Relaxed structures from a DFT study of Mn at the Σ3 (111)[1-10] symmetric tilt grain boundary (coherent twin) in fcc Rh

They can include metastable forms and reference structures, such as a clean host or a free molecule. Learned potentials proposed many of the starting structures, and made any amorphous part.

A bicrystal and its third vector (MnRh143, net moment 2.3 μB), relaxed in r2SCAN:
144
Lattice="8.0623 4.6548 0 -8.0623 4.6548 0 0.0001 0 26.3243" pbc="T T T"
Rh -0.675 1.161 0.001
Rh 2.013 1.162 0.001
Rh -4.706 3.489 0.001
Rh -2.019 3.49 0.001
Rh 0.669 3.489 0.001
Rh 3.357 3.489 0.001
Rh 6.044 3.489 -0.001
Rh -3.362 5.816 -0.001
Rh -0.675 5.816 -0.001
Rh 2.013 5.817 0.001
Rh 4.7 5.816 0.001
Rh 0.668 8.144 0.001
Rh 0.669 0.386 2.199
Rh -3.362 2.713 2.199
Rh -0.675 2.713 2.199
Rh 2.012 2.714 2.199
Rh -4.708 5.04 2.201
Rh -2.019 5.042 2.199
Rh 0.67 5.04 2.201
Rh 3.356 5.041 2.199
Rh 6.044 5.043 2.201
Rh -3.362 7.368 2.199
Rh -0.676 7.368 2.199
Rh 2.013 7.369 2.199
Rh -2.019 1.94 4.39
Rh 0.669 1.938 4.385
Rh 3.356 1.937 4.383
Rh -6.052 4.264 4.39
Rh -3.363 4.265 4.383
Rh -0.674 4.265 4.383
Rh 2.015 4.264 4.39
Rh 4.701 4.266 4.383
Rh 7.387 4.266 4.383
Rh -2.019 6.592 4.388
Rh 0.669 6.591 4.383
Rh 3.356 6.592 4.385
Rh -0.674 1.158 6.583
Rh 2.015 1.165 6.583
Rh -4.703 3.49 6.583
Rh -2.019 3.484 6.573
Rh 0.665 3.49 6.583
Rh 3.351 3.492 6.573
Rh -3.361 5.817 6.582
Rh -0.676 5.817 6.582
Rh 2.01 5.819 6.583
Rh 4.699 5.813 6.583
Rh -2.019 8.143 6.582
Rh 0.673 8.147 6.573
Rh -3.36 2.712 8.779
Rh -0.678 2.712 8.779
Rh 2.012 2.716 8.779
Rh -7.392 5.039 8.779
Rh -4.702 5.043 8.783
Rh -2.019 5.042 8.776
Rh 0.664 5.043 8.783
Rh 3.354 5.039 8.779
Rh 6.043 5.036 8.783
Rh -3.362 7.367 8.776
Rh -0.676 7.367 8.776
Rh 2.012 7.371 8.779
Rh -2.019 1.938 10.965
Rh 0.668 1.938 10.964
Rh -6.05 4.265 10.965
Rh -3.357 4.274 10.964
Rh -0.681 4.274 10.964
Rh 2.012 4.265 10.965
Rh 4.705 4.256 10.964
Rh -4.696 6.593 10.964
Mn -2.019 6.592 10.972
Rh 0.658 6.593 10.964
Rh 3.356 6.592 10.964
Rh -0.68 8.911 10.964
Rh -0.677 1.162 13.162
Rh -4.708 3.49 13.162
Rh -2.019 3.492 13.159
Rh 0.669 3.49 13.162
Rh 3.358 3.488 13.159
Rh 6.043 3.491 13.162
Rh -6.05 5.815 13.162
Rh -3.364 5.816 13.162
Rh -0.674 5.816 13.162
Rh 2.011 5.815 13.162
Rh 4.701 5.817 13.162
Rh 0.666 8.143 13.159
Rh -2.019 6.592 15.349
Rh -2.019 1.937 15.362
Rh 0.668 1.938 15.361
Rh 3.355 1.939 15.363
Rh -6.05 4.265 15.362
Rh -3.362 4.263 15.363
Rh -0.676 4.263 15.363
Rh 2.012 4.265 15.362
Rh 4.698 4.265 15.363
Rh 0.669 6.594 15.363
Rh 3.356 6.592 15.361
Rh -0.673 8.92 15.363
Rh 0.668 0.386 17.547
Rh -3.363 2.713 17.547
Rh -0.675 2.713 17.547
Rh 2.012 2.713 17.547
Rh -4.705 5.041 17.549
Rh -2.019 5.042 17.547
Rh 0.668 5.041 17.549
Rh 3.356 5.041 17.547
Rh 6.043 5.04 17.549
Rh -3.362 7.368 17.547
Rh -0.676 7.368 17.547
Rh 2.012 7.368 17.547
Rh -0.675 1.162 19.743
Rh 2.012 1.162 19.743
Rh -4.706 3.489 19.743
Rh -2.019 3.489 19.743
Rh 0.669 3.489 19.743
Rh 3.356 3.489 19.743
Rh 6.044 3.489 19.743
Rh -3.362 5.817 19.743
Rh -0.675 5.817 19.743
Rh 2.013 5.817 19.743
Rh 4.7 5.817 19.743
Rh 0.669 8.144 19.743
Rh -2.019 1.938 21.939
Rh 0.669 1.938 21.938
Rh 3.356 1.938 21.94
Rh -6.05 4.265 21.939
Rh -3.362 4.265 21.94
Rh -0.675 4.265 21.94
Rh 2.013 4.265 21.939
Rh 4.7 4.265 21.94
Rh 7.387 4.265 21.94
Rh -2.019 6.592 21.938
Rh 0.669 6.593 21.94
Rh 3.356 6.593 21.938
Rh 0.669 0.386 24.126
Rh -3.363 2.714 24.126
Rh -0.675 2.713 24.126
Rh 2.012 2.713 24.126
Rh 4.7 2.713 24.125
Rh -4.706 5.041 24.125
Rh -2.019 5.041 24.125
Rh 0.669 5.041 24.125
Rh 3.356 5.041 24.125
Rh 6.044 5.041 24.125
Rh -0.675 7.368 24.125
Rh 2.013 7.368 24.126

A bicrystal and its third vector (MnRh59, net moment 2.4 μB), relaxed in r2SCAN:
60
Lattice="4.0312 2.3274 -0.0001 -5.3749 4.6548 0 -0.0003 -0.0004 26.3294" pbc="T T T"
Rh -0.669 1.166 0.001
Rh 2.018 1.166 -0.002
Rh -2.014 3.493 0.001
Rh 0.674 3.493 0.001
Rh -0.669 5.821 0.001
Rh 0.672 0.389 2.202
Rh -0.67 2.717 2.2
Rh 2.018 2.717 2.202
Rh -2.013 5.045 2.202
Rh 0.674 5.045 2.2
Rh -2.015 1.945 4.388
Rh 0.673 1.941 4.383
Rh 3.358 1.94 4.394
Rh -3.359 4.269 4.383
Rh -0.668 4.266 4.388
Rh -0.668 1.163 6.584
Rh 2.022 1.168 6.578
Rh -2.018 3.486 6.579
Rh 0.665 3.493 6.578
Rh -0.672 5.823 6.584
Rh 0.674 0.391 8.784
Rh -0.673 2.71 8.783
Rh 2.017 2.718 8.784
Rh -2.014 5.044 8.785
Rh 0.665 5.046 8.784
Rh 0.678 1.926 10.967
Mn 3.357 1.939 10.976
Rh -2.026 1.952 10.969
Rh -3.369 4.281 10.967
Rh -0.667 4.254 10.969
Rh -0.678 1.164 13.16
Rh 2.008 1.16 13.158
Rh -2.02 3.494 13.164
Rh 0.671 3.487 13.164
Rh -0.675 5.815 13.16
Rh 3.357 1.939 15.349
Rh -2.021 1.939 15.368
Rh 0.671 1.939 15.368
Rh -3.36 4.267 15.368
Rh -0.675 4.264 15.367
Rh 0.669 0.387 17.551
Rh -0.674 2.714 17.551
Rh 2.014 2.713 17.55
Rh -2.018 5.043 17.55
Rh 0.67 5.042 17.551
Rh -0.674 1.163 19.747
Rh 2.014 1.163 19.747
Rh -2.017 3.491 19.746
Rh 0.671 3.49 19.746
Rh -0.674 5.818 19.747
Rh -2.015 1.94 21.943
Rh 0.672 1.939 21.944
Rh 3.359 1.939 21.943
Rh -3.359 4.267 21.944
Rh -0.672 4.267 21.943
Rh 0.673 0.389 24.13
Rh -0.671 2.717 24.129
Rh 2.017 2.716 24.13
Rh -2.014 5.044 24.13
Rh 0.673 5.043 24.129

A bicrystal and its third vector (MnRh35, net moment 1.8 μB), relaxed in r2SCAN:
36
Lattice="4.0312 2.3274 0 -4.0312 2.3274 -0.0001 0.0003 -0.0001 26.3228" pbc="T T T"
Rh -0.674 1.163 0.001
Rh 2.013 1.165 0.001
Rh 0.67 3.491 0
Rh -3.358 2.714 2.201
Rh -0.677 2.714 2.201
Rh 2.014 2.719 2.201
Rh -2.017 1.941 4.402
Rh 0.67 1.941 4.378
Rh 3.358 1.94 4.378
Rh -0.674 1.165 6.579
Rh 2.013 1.165 6.579
Rh 0.67 3.492 6.58
Rh 0.67 0.389 8.786
Rh -0.675 2.716 8.785
Rh 2.013 2.717 8.786
Mn -2.018 1.94 10.979
Rh 0.669 1.94 10.966
Rh 3.357 1.94 10.965
Rh -0.674 1.163 13.157
Rh 2.012 1.165 13.157
Rh 0.667 3.49 13.157
Rh -2.018 1.94 15.348
Rh 0.669 1.94 15.363
Rh 3.356 1.94 15.363
Rh 0.67 0.389 17.545
Rh -0.675 2.716 17.546
Rh 2.013 2.717 17.545
Rh -0.675 1.166 19.741
Rh 2.014 1.165 19.741
Rh 0.67 3.493 19.741
Rh -2.017 1.941 21.937
Rh 0.67 1.941 21.938
Rh 3.358 1.941 21.938
Rh 0.67 0.388 24.124
Rh -0.674 2.716 24.124
Rh 2.014 2.716 24.124
